Relaxed crystal structures

Ta3I7 (C2/m), relaxed in r2SCAN+rVV10:
{"group": "C2/m", "cell": {"a": 13.281, "b": 12.299, "c": 9.809, "beta": 122.69}, "sites": [["Ta", "4i", 0.1562, 0, 0.2406], ["Ta", "8j", 0.072, 0.1143, 0.9354], ["I", "4g", 0, 0.3137, 0], ["I", "4i", 0.1973, 0, 0.8206], ["I", "8j", 0.9061, 0.1616, 0.6126], ["I", "8j", 0.2982, 0.1595, 0.2075], ["I", "4i", 0.3728, 0, 0.5752]]}

Lu2TaN3I2 (R3m), relaxed in r2SCAN+rVV10:
{"group": "R3m", "cell": {"a": 3.678, "c": 40.092}, "sites": [["Ta", "3a", 0, 0, 0], ["N", "3a", 0, 0, 0.0499], ["N", "3a", 0, 0, 0.9501], ["N", "3a", 0, 0, 0.3333], ["Lu", "3a", 0, 0, 0.3994], ["Lu", "3a", 0, 0, 0.2673], ["I", "3a", 0, 0, 0.7886], ["I", "3a", 0, 0, 0.5447]]}

Au2TaI2F5 (P-1), relaxed in r2SCAN+rVV10:
{"group": "P-1", "cell": {"a": 4.054, "b": 8.711, "c": 12.775, "alpha": 92.9, "beta": 88.27, "gamma": 88.96}, "sites": [["Ta", "1a", 0, 0, 0], ["Ta", "1e", 0.5, 0.5, 0], ["F", "1d", 0.5, 0, 0], ["F", "1c", 0, 0.5, 0], ["F", "2i", -0.0176, 0.1019, 0.1318], ["F", "2i", -0.0032, 0.8118, 0.0649], ["F", "2i", 0.4898, 0.6055, 0.1306], ["F", "2i", 0.4953, 0.3136, 0.0673], ["Au", "1b", 0, 0, 0.5], ["Au", "1g", 0, 0.5, 0.5], ["Au", "2i", 0.4996, 0.2498, 0.502], ["I", "2i", 0.2654, 0.3589, 0.3301], ["I", "2i", 0.257, 0.8609, 0.3279]]}

TaOI2 (C2/m), relaxed in r2SCAN+rVV10:
{"group": "C2/m", "cell": {"a": 5.336, "b": 14.926, "c": 5.32, "beta": 91.81}, "sites": [["Ta", "4i", 0.212, 0, 0.7119], ["O", "2a", 0, 0, 0], ["O", "2d", 0, 0.5, 0.5], ["I", "4g", 0, 0.3678, 0], ["I", "4h", 0, 0.1514, 0.5]]}

TaOIBr (C2/m), relaxed in r2SCAN+rVV10:
{"group": "C2/m", "cell": {"a": 5.237, "b": 14.335, "c": 5.225, "beta": 93.4}, "sites": [["Ta", "4i", 0.2096, 0, 0.7097], ["O", "2a", 0, 0, 0], ["O", "2d", 0, 0.5, 0.5], ["I", "4g", 0, 0.3595, 0], ["Br", "4h", 0, 0.1453, 0.5]]}

Pb5Ta2O8I4 (P1), relaxed in r2SCAN+rVV10:
{"group": "P1", "cell": {"a": 5.193, "b": 5.783, "c": 14.616, "alpha": 98.01, "beta": 99.47, "gamma": 90.21}, "sites": [["Ta", "1a", 0.01, 0.02, 0], ["Ta", "1a", 0.5088, 0.5186, -0.0017], ["O", "1a", 0.2479, 0.2142, 0.9553], ["O", "1a", 0.7886, 0.2528, 0.0441], ["O", "1a", 0.7843, 0.7473, 0.0443], ["O", "1a", 0.241, 0.7134, 0.9516], ["O", "1a", 0.2246, -0.015, 0.1183], ["O", "1a", 0.8001, -0.0935, 0.8796], ["O", "1a", 0.4163, 0.496, 0.1215], ["O", "1a", 0.6072, 0.4081, 0.8762], ["Pb", "1a", 0.5939, 0.1872, 0.1905], ["Pb", "1a", 0.0866, 0.6832, 0.1829], ["Pb", "1a", 0.4228, 0.0518, 0.8165], ["Pb", "1a", -0.0799, 0.5571, 0.8066], ["I", "1a", 0.2015, 0.2429, 0.3408], ["I", "1a", 0.7056, 0.7444, 0.3791], ["I", "1a", 0.3429, 0.4852, 0.6255], ["I", "1a", 0.8316, 1.0014, 0.6553], ["Pb", "1a", 0.2852, 0.9289, 0.5079]]}

Pb5Ta2O8I4 (P1), relaxed in r2SCAN:
{"group": "P1", "cell": {"a": 5.191, "b": 5.83, "c": 14.96, "alpha": 96.92, "beta": 98.79, "gamma": 90.23}, "sites": [["Ta", "1a", 0.01, 0.02, 0], ["Ta", "1a", 0.5077, 0.5167, -0.0017], ["O", "1a", 0.2518, 0.2136, 0.9577], ["O", "1a", 0.7874, 0.2491, 0.0421], ["O", "1a", 0.7814, 0.7418, 0.0427], ["O", "1a", 0.24, 0.7108, 0.9538], ["O", "1a", 0.2184, -0.0216, 0.1157], ["O", "1a", 0.8043, -0.0863, 0.8829], ["O", "1a", 0.4135, 0.4909, 0.1197], ["O", "1a", 0.6095, 0.4171, 0.8787], ["Pb", "1a", 0.5837, 0.1784, 0.1861], ["Pb", "1a", 0.0768, 0.6749, 0.1775], ["Pb", "1a", 0.4331, 0.0655, 0.8189], ["Pb", "1a", -0.0741, 0.572, 0.8113], ["I", "1a", 0.2037, 0.2339, 0.3338], ["I", "1a", 0.7287, 0.7431, 0.3955], ["I", "1a", 0.3408, 0.505, 0.6247], ["I", "1a", 0.8356, 0.0239, 0.6643], ["Pb", "1a", 0.302, 0.941, 0.512]]}
